Relaxed crystal structures

CaMg9Au2 (I41/amd), relaxed in r2SCAN:
{"group": "I4_1/amd", "origin": 2, "cell": {"a": 11.86, "c": 7.564}, "sites": [["Ca", "4a", 0, 0.75, 0.125], ["Mg", "4b", 0, 0.25, 0.375], ["Mg", "32i", 0.1228, 0.0514, 0.1888], ["Au", "8d", 0, 0, 0.5]]}

AgSbTe (C2/m), relaxed in r2SCANh:
{"group": "C2/m", "cell": {"a": 8.342, "b": 4.55, "c": 9.442, "beta": 92.22}, "sites": [["Ag", "4i", 0.241, 0, 0.088], ["Sb", "4i", 0.182, 0, 0.5774], ["Te", "4i", 0.4075, 0, 0.8098]]}

CsCu3Te3 (Pm-3n), relaxed in r2SCAN:
{"group": "Pm-3n", "cell": {"a": 7.282}, "sites": [["Cs", "2a", 0, 0, 0], ["Cu", "6c", 0.25, 0, 0.5], ["Te", "6d", 0.25, 0.5, 0]]}

CsCu3Te3 (Cmcm), relaxed in r2SCAN:
{"group": "Cmcm", "cell": {"a": 4.08, "b": 17.741, "c": 11.667}, "sites": [["Cs", "4a", 0, 0, 0], ["Cu", "4c", 0, 0.227, 0.25], ["Cu", "8f", 0, 0.2573, 0.5917], ["Te", "4c", 0, 0.6371, 0.25], ["Te", "8f", 0, 0.3338, 0.0976]]}
